Relaxed structures from a DFT study of GeMe4 adsorbed on bare Cu(111)

They can include metastable forms and reference structures, such as a clean host or a free molecule. Learned potentials proposed many of the starting structures, and made any amorphous part.

A slab (C4Cu64GeH12), relaxed in r2SCAN+rVV10 with the first 32 atoms held:
81
Lattice="10.07 0 0 -5.035 8.7209 0 0 0 27" pbc="T T F"
Cu 0 1.454 5
Cu 2.518 1.454 5
Cu 5.035 1.454 5
Cu 7.553 1.454 5
Cu -1.259 3.634 5
Cu 1.259 3.634 5
Cu 3.776 3.634 5
Cu 6.294 3.634 5
Cu -2.518 5.814 5
Cu 0 5.814 5
Cu 2.518 5.814 5
Cu 5.035 5.814 5
Cu -3.776 7.994 5
Cu -1.259 7.994 5
Cu 1.259 7.994 5
Cu 3.776 7.994 5
Cu 1.259 0.727 7.056
Cu 3.776 0.727 7.056
Cu 6.294 0.727 7.056
Cu 8.811 0.727 7.056
Cu 0 2.907 7.056
Cu 2.518 2.907 7.056
Cu 5.035 2.907 7.056
Cu 7.553 2.907 7.056
Cu -1.259 5.087 7.056
Cu 1.259 5.087 7.056
Cu 3.776 5.087 7.056
Cu 6.294 5.087 7.056
Cu -2.518 7.267 7.056
Cu 0 7.267 7.056
Cu 2.518 7.267 7.056
Cu 5.035 7.267 7.056
Cu 2.479 0.022 9.1
Cu 5 0.021 9.095
Cu 7.515 0.022 9.096
Cu 10.032 0.021 9.099
Cu 1.221 2.202 9.099
Cu 3.739 2.203 9.098
Cu 6.258 2.202 9.095
Cu 8.773 2.202 9.096
Cu -0.038 4.381 9.096
Cu 2.48 4.382 9.099
Cu 4.999 4.381 9.096
Cu 7.516 4.38 9.095
Cu -1.295 6.561 9.095
Cu 1.222 6.562 9.098
Cu 3.739 6.562 9.099
Cu 6.256 6.562 9.098
Cu -0.05 1.483 11.126
Cu 2.47 1.482 11.127
Cu 4.994 1.481 11.121
Cu 7.506 1.481 11.13
Cu -1.306 3.66 11.129
Cu 1.209 3.664 11.127
Cu 3.731 3.664 11.126
Cu 6.248 3.66 11.128
Cu -2.562 5.836 11.121
Cu -0.046 5.838 11.128
Cu 2.47 5.841 11.131
Cu 4.986 5.838 11.127
Cu -3.825 8.021 11.129
Cu -1.301 8.019 11.119
Cu 1.215 8.021 11.128
Cu 3.726 8.022 11.127
H 2.949 1.718 13.424
H -3.721 7.518 13.409
H -0.619 7.716 13.598
C 2.716 1.75 14.497
C -3.873 7.684 14.484
H 1.75 2.242 14.618
H 5.269 8.244 14.612
C -0.699 7.74 14.691
H 3.485 2.357 14.98
H 6.088 6.704 14.954
H -0.689 6.71 15.05
H 0.181 8.257 15.079
Ge -2.342 8.654 15.213
C 2.56 0.001 17.159
H 1.644 0.509 17.463
H 3.41 0.54 17.578
H -2.485 7.714 17.574

A slab (C4Cu64GeH12), relaxed in r2SCAN+rVV10 with the first 32 atoms held:
81
Lattice="10.07 0 0 -5.035 8.7209 0 0 0 27" pbc="T T F"
Cu 0 1.454 5
Cu 2.518 1.454 5
Cu 5.035 1.454 5
Cu 7.553 1.454 5
Cu -1.259 3.634 5
Cu 1.259 3.634 5
Cu 3.776 3.634 5
Cu 6.294 3.634 5
Cu -2.518 5.814 5
Cu 0 5.814 5
Cu 2.518 5.814 5
Cu 5.035 5.814 5
Cu -3.776 7.994 5
Cu -1.259 7.994 5
Cu 1.259 7.994 5
Cu 3.776 7.994 5
Cu 1.259 0.727 7.056
Cu 3.776 0.727 7.056
Cu 6.294 0.727 7.056
Cu 8.811 0.727 7.056
Cu 0 2.907 7.056
Cu 2.518 2.907 7.056
Cu 5.035 2.907 7.056
Cu 7.553 2.907 7.056
Cu -1.259 5.087 7.056
Cu 1.259 5.087 7.056
Cu 3.776 5.087 7.056
Cu 6.294 5.087 7.056
Cu -2.518 7.267 7.056
Cu 0 7.267 7.056
Cu 2.518 7.267 7.056
Cu 5.035 7.267 7.056
Cu 2.48 0.021 9.099
Cu 4.997 0.022 9.098
Cu 7.517 0.022 9.096
Cu 10.033 0.021 9.095
Cu 1.222 2.199 9.095
Cu 3.739 2.201 9.097
Cu 6.257 2.202 9.098
Cu 8.774 2.201 9.1
Cu -0.038 4.379 9.095
Cu 2.481 4.383 9.098
Cu 4.998 4.382 9.098
Cu 7.515 4.381 9.098
Cu -1.298 6.564 9.094
Cu 1.224 6.563 9.095
Cu 3.74 6.562 9.099
Cu 6.255 6.563 9.095
Cu -0.045 1.478 11.128
Cu 2.471 1.481 11.13
Cu 4.988 1.482 11.129
Cu 7.505 1.48 11.129
Cu -1.307 3.66 11.131
Cu 1.214 3.656 11.119
Cu 3.731 3.659 11.128
Cu 6.245 3.66 11.129
Cu -2.569 5.842 11.121
Cu -0.048 5.841 11.105
Cu 2.473 5.841 11.131
Cu 4.989 5.841 11.129
Cu -3.825 8.021 11.129
Cu -1.307 8.023 11.13
Cu 1.215 8.026 11.121
Cu 3.731 8.023 11.128
H -0.915 4.193 13.464
H 1.865 5.707 13.457
H -0.85 7.351 13.479
C -0.914 4.177 14.562
C 1.882 5.703 14.555
C -0.837 7.36 14.577
H -0.435 3.251 14.884
H -1.952 4.175 14.899
H 2.405 4.801 14.878
H 2.445 6.577 14.886
H -1.871 7.413 14.924
H -0.309 8.259 14.9
Ge 0.047 5.744 15.225
C 0.058 5.733 17.176
H 0.554 4.837 17.55
H -0.961 5.752 17.563
H 0.589 6.606 17.558

A slab (C4Cu64GeH12), relaxed in r2SCAN+rVV10 with the first 32 atoms held:
81
Lattice="10.07 0 0 -5.035 8.7209 0 0 0 27" pbc="T T F"
Cu 0 1.454 5
Cu 2.518 1.454 5
Cu 5.035 1.454 5
Cu 7.553 1.454 5
Cu -1.259 3.634 5
Cu 1.259 3.634 5
Cu 3.776 3.634 5
Cu 6.294 3.634 5
Cu -2.518 5.814 5
Cu 0 5.814 5
Cu 2.518 5.814 5
Cu 5.035 5.814 5
Cu -3.776 7.994 5
Cu -1.259 7.994 5
Cu 1.259 7.994 5
Cu 3.776 7.994 5
Cu 1.259 0.727 7.056
Cu 3.776 0.727 7.056
Cu 6.294 0.727 7.056
Cu 8.811 0.727 7.056
Cu 0 2.907 7.056
Cu 2.518 2.907 7.056
Cu 5.035 2.907 7.056
Cu 7.553 2.907 7.056
Cu -1.259 5.087 7.056
Cu 1.259 5.087 7.056
Cu 3.776 5.087 7.056
Cu 6.294 5.087 7.056
Cu -2.518 7.267 7.056
Cu 0 7.267 7.056
Cu 2.518 7.267 7.056
Cu 5.035 7.267 7.056
Cu 2.478 0.023 9.094
Cu 5 0.022 9.097
Cu 7.516 0.021 9.1
Cu 10.032 0.022 9.095
Cu 1.221 2.202 9.098
Cu 3.738 2.202 9.098
Cu 6.258 2.203 9.096
Cu 8.774 2.202 9.096
Cu -0.037 4.38 9.096
Cu 2.48 4.381 9.097
Cu 4.998 4.382 9.098
Cu 7.515 4.381 9.1
Cu -1.297 6.56 9.095
Cu 1.223 6.563 9.098
Cu 3.739 6.562 9.098
Cu 6.256 6.561 9.098
Cu -0.048 1.48 11.128
Cu 2.469 1.483 11.129
Cu 4.99 1.486 11.121
Cu 7.507 1.483 11.128
Cu -1.305 3.659 11.129
Cu 1.212 3.661 11.13
Cu 3.729 3.662 11.13
Cu 6.246 3.661 11.13
Cu -2.566 5.84 11.13
Cu -0.046 5.837 11.118
Cu 2.473 5.838 11.127
Cu 4.987 5.84 11.13
Cu -3.828 8.02 11.123
Cu -1.308 8.021 11.109
Cu 1.213 8.021 11.132
Cu 3.731 8.021 11.129
H 0.818 7.653 13.417
H 2.987 0.456 13.467
H -1.815 6.019 13.584
C 0.868 7.814 14.504
C 3.055 0.519 14.561
H 6.365 0.066 14.681
C -1.783 6.063 14.679
H 3.527 1.471 14.813
H 1.507 7.035 14.923
H 2.039 0.511 14.961
H -1.221 5.197 15.033
H -2.807 5.994 15.05
Ge -0.941 7.732 15.239
C -0.86 7.817 17.188
H 4.649 0.024 17.51
H -0.283 6.98 17.582
H -1.863 7.775 17.613

A slab (C4Cu64GeH12), relaxed in rev-vdW-DF2 with the first 32 atoms held:
81
Lattice="10.204 0 0 -5.102 8.8369 0 0 0 27.3591" pbc="T T F"
Cu 0 1.473 5.066
Cu 2.551 1.473 5.066
Cu 5.102 1.473 5.066
Cu 7.653 1.473 5.066
Cu -1.276 3.682 5.066
Cu 1.276 3.682 5.066
Cu 3.826 3.682 5.066
Cu 6.378 3.682 5.066
Cu -2.551 5.891 5.066
Cu 0 5.891 5.066
Cu 2.551 5.891 5.066
Cu 5.102 5.891 5.066
Cu -3.826 8.1 5.066
Cu -1.276 8.1 5.066
Cu 1.276 8.1 5.066
Cu 3.826 8.1 5.066
Cu 1.276 0.737 7.15
Cu 3.826 0.737 7.15
Cu 6.378 0.737 7.15
Cu 8.928 0.737 7.15
Cu 0 2.946 7.15
Cu 2.551 2.946 7.15
Cu 5.102 2.946 7.15
Cu 7.653 2.946 7.15
Cu -1.276 5.155 7.15
Cu 1.276 5.155 7.15
Cu 3.826 5.155 7.15
Cu 6.378 5.155 7.15
Cu -2.551 7.364 7.15
Cu 0 7.364 7.15
Cu 2.552 7.364 7.15
Cu 5.102 7.364 7.15
Cu 2.516 0.02 9.216
Cu 5.068 0.02 9.216
Cu 7.618 0.021 9.215
Cu 10.168 0.02 9.215
Cu 1.24 2.23 9.215
Cu 3.793 2.23 9.215
Cu 6.344 2.23 9.215
Cu 8.892 2.23 9.215
Cu -0.036 4.439 9.216
Cu 2.516 4.439 9.217
Cu 5.068 4.438 9.215
Cu 7.618 4.437 9.216
Cu -1.31 6.647 9.216
Cu 1.241 6.648 9.217
Cu 3.792 6.647 9.217
Cu 6.342 6.647 9.216
Cu -0.046 1.5 11.271
Cu 2.508 1.5 11.27
Cu 5.061 1.499 11.274
Cu 7.61 1.498 11.278
Cu -1.319 3.707 11.278
Cu 1.231 3.709 11.275
Cu 3.785 3.708 11.276
Cu 6.336 3.706 11.279
Cu -2.594 5.914 11.274
Cu -0.043 5.915 11.277
Cu 2.508 5.916 11.279
Cu 5.059 5.914 11.276
Cu -3.872 8.125 11.27
Cu -1.318 8.125 11.273
Cu 1.234 8.126 11.277
Cu 3.781 8.125 11.275
H -4.418 8.148 13.749
H -1.197 8.059 13.749
H 2.343 2.04 13.767
C 2.358 2.029 14.872
C -4.407 8.124 14.853
C -1.198 8.05 14.853
H 3.27 2.546 15.204
H 1.481 2.588 15.229
H -1.201 7.002 15.185
H 5.758 7.072 15.171
H -0.27 8.53 15.198
H 4.893 8.638 15.211
Ge 2.32 0.172 15.521
C 2.317 0.16 17.488
H 1.436 0.693 17.871
H 3.219 0.652 17.875
H -2.81 7.965 17.864

A slab (C4Cu64GeH12), relaxed in vdW-DF2 with the first 32 atoms held:
81
Lattice="10.6168 0 0 -5.3084 9.1944 0 0 0 28.4661" pbc="T T F"
Cu 0 1.533 5.271
Cu 2.655 1.533 5.271
Cu 5.308 1.533 5.271
Cu 7.963 1.533 5.271
Cu -1.327 3.831 5.271
Cu 1.327 3.831 5.271
Cu 3.981 3.831 5.271
Cu 6.636 3.831 5.271
Cu -2.655 6.13 5.271
Cu 0 6.13 5.271
Cu 2.655 6.13 5.271
Cu 5.308 6.13 5.271
Cu -3.981 8.428 5.271
Cu -1.327 8.428 5.271
Cu 1.327 8.428 5.271
Cu 3.981 8.428 5.271
Cu 1.327 0.766 7.439
Cu 3.981 0.766 7.439
Cu 6.636 0.766 7.439
Cu 9.289 0.766 7.439
Cu 0 3.065 7.439
Cu 2.655 3.065 7.439
Cu 5.308 3.065 7.439
Cu 7.963 3.065 7.439
Cu -1.327 5.363 7.439
Cu 1.327 5.363 7.439
Cu 3.981 5.363 7.439
Cu 6.636 5.363 7.439
Cu -2.655 7.662 7.439
Cu 0 7.662 7.439
Cu 2.655 7.662 7.439
Cu 5.308 7.662 7.439
Cu 2.631 0.013 9.586
Cu 5.286 0.013 9.587
Cu 7.939 0.014 9.588
Cu 10.592 0.013 9.586
Cu 1.303 2.313 9.587
Cu 3.959 2.313 9.587
Cu 6.613 2.313 9.588
Cu 9.265 2.313 9.588
Cu -0.024 4.61 9.588
Cu 2.631 4.611 9.589
Cu 5.286 4.61 9.587
Cu 7.939 4.609 9.588
Cu -1.35 6.908 9.587
Cu 1.304 6.909 9.589
Cu 3.958 6.909 9.589
Cu 6.612 6.907 9.587
Cu -0.026 1.547 11.738
Cu 2.631 1.547 11.732
Cu 5.287 1.547 11.74
Cu 7.939 1.546 11.745
Cu -1.351 3.845 11.746
Cu 1.302 3.847 11.741
Cu 3.959 3.846 11.741
Cu 6.612 3.844 11.745
Cu -2.678 6.141 11.74
Cu -0.024 6.142 11.742
Cu 2.63 6.143 11.746
Cu 5.284 6.141 11.741
Cu -4.006 8.441 11.732
Cu -1.35 8.441 11.736
Cu 1.304 8.442 11.742
Cu 3.955 8.442 11.741
H 2.464 1.992 14.457
H -1.229 8.346 14.472
H -4.502 8.352 14.454
C -4.507 8.362 15.548
C 2.447 1.99 15.55
C -1.24 8.349 15.566
H 1.554 2.524 15.883
H 3.331 2.521 15.91
H -1.231 7.314 15.914
H 6.085 7.33 15.903
H -0.336 8.849 15.92
H 5.206 8.874 15.884
Ge 2.435 0.106 16.226
C 2.421 0.112 18.226
H 1.533 0.627 18.595
H 3.307 0.623 18.608
H -2.892 8.283 18.607

The free adsorbate (C4GeH12), relaxed in rev-vdW-DF2:
17
C4GeH12
Ge 0 0 0
C -0.852 -1.388 1.102
H -1.873 -1.586 0.748
H -0.905 -1.067 2.151
H -0.279 -2.324 1.053
C -1.051 1.659 0.106
H -1.106 2.013 1.144
H -0.59 2.445 -0.507
H -2.073 1.489 -0.258
C 1.822 0.335 0.661
H 1.795 0.675 1.706
H 2.313 1.109 0.056
H 2.424 -0.582 0.609
C 0.082 -0.606 -1.869
H -0.928 -0.799 -2.255
H 0.667 -1.533 -1.947
H 0.555 0.158 -2.5

The free adsorbate (C4GeH12), relaxed in vdW-DF2:
17
C4GeH12
Ge 0 0 0
C -0.867 -1.411 1.12
H -1.879 -1.608 0.763
H -0.92 -1.088 2.161
H -0.293 -2.338 1.072
C -1.069 1.687 0.108
H -1.122 2.036 1.14
H -0.607 2.466 -0.5
H -2.083 1.516 -0.255
C 1.852 0.341 0.672
H 1.823 0.678 1.709
H 2.338 1.11 0.069
H 2.448 -0.572 0.618
C 0.083 -0.617 -1.9
H -0.922 -0.806 -2.28
H 0.663 -1.537 -1.974
H 0.554 0.144 -2.524
